Relaxed crystal structures

Cu2NiO4 (C2/c), relaxed in r2SCAN+U:
{"group": "C2/c", "cell": {"a": 7.344, "b": 9.612, "c": 5.283, "beta": 133.24}, "sites": [["Cu", "4a", 0, 0, 0], ["Cu", "4c", 0.25, 0.25, 0], ["Ni", "4e", 0, 0.4186, 0.25], ["O", "8f", 0.178, 0.1622, 0.6349], ["O", "8f", 0.1987, 0.4171, 0.7768]]}

Cu3TaO4 (I23), relaxed in r2SCAN+U:
{"group": "I23", "cell": {"a": 9.492}, "sites": [["Ta", "8c", 0.1221, 0.1221, 0.1221], ["O", "8c", 0.9035, 0.9035, 0.9035], ["O", "24f", 0.3199, 0.134, 0.0844], ["Cu", "24f", 0.4557, 0.1334, 0.2252]]}

Cu5Ta3O10 (C2/m), relaxed in r2SCAN+U:
{"group": "C2/m", "cell": {"a": 5.204, "b": 15.943, "c": 6.057, "beta": 104.53}, "sites": [["Ta", "2a", 0, 0, 0], ["Ta", "4g", 0, 0.1933, 0], ["Cu", "2d", 0.5, 0, 0.5], ["Cu", "4h", 0, 0.0943, 0.5], ["Cu", "4h", 0, 0.2925, 0.5], ["O", "4i", 0.3387, 0, 0.2029], ["O", "8j", 0.9147, 0.1018, 0.1812], ["O", "8j", 0.3568, 0.2202, 0.1896]]}

Cu3MoO6 (Pa-3), relaxed in r2SCAN:
{"group": "Pa-3", "cell": {"a": 9.756}, "sites": [["Mo", "8c", 0.1141, 0.1141, 0.1141], ["Cu", "24d", 0.4024, 0.2467, 0.1398], ["O", "24d", 0.2197, 0.3038, 0.0893], ["O", "24d", 0.0553, 0.9614, 0.1954]]}

CuTiO3 (P-1), relaxed in r2SCAN:
{"group": "P-1", "cell": {"a": 5.916, "b": 5.61, "c": 5.255, "alpha": 55.87, "beta": 55.95, "gamma": 50.15}, "sites": [["Cu", "2i", 0.3525, 0.3531, 0.3445], ["Ti", "2i", 0.1468, 0.1442, 0.1544], ["O", "2i", 0.5454, 0.952, 0.2502], ["O", "2i", 0.1872, 0.5526, 0.9993], ["O", "2i", 0.8889, 0.2347, 0.5831]]}

CuTiO3 (Cc), relaxed in r2SCAN+U:
{"group": "Cc", "cell": {"a": 9.625, "b": 5.23, "c": 5.441, "beta": 131.26}, "sites": [["Ti", "4a", 0, 0.2575, 0], ["Cu", "4a", 0.2983, 0.2502, 0.725], ["O", "4a", 0.2433, 0.1411, 0.3188], ["O", "4a", 0.9243, 0.0801, 0.64], ["O", "4a", 0.048, 0.5806, 0.9208]]}
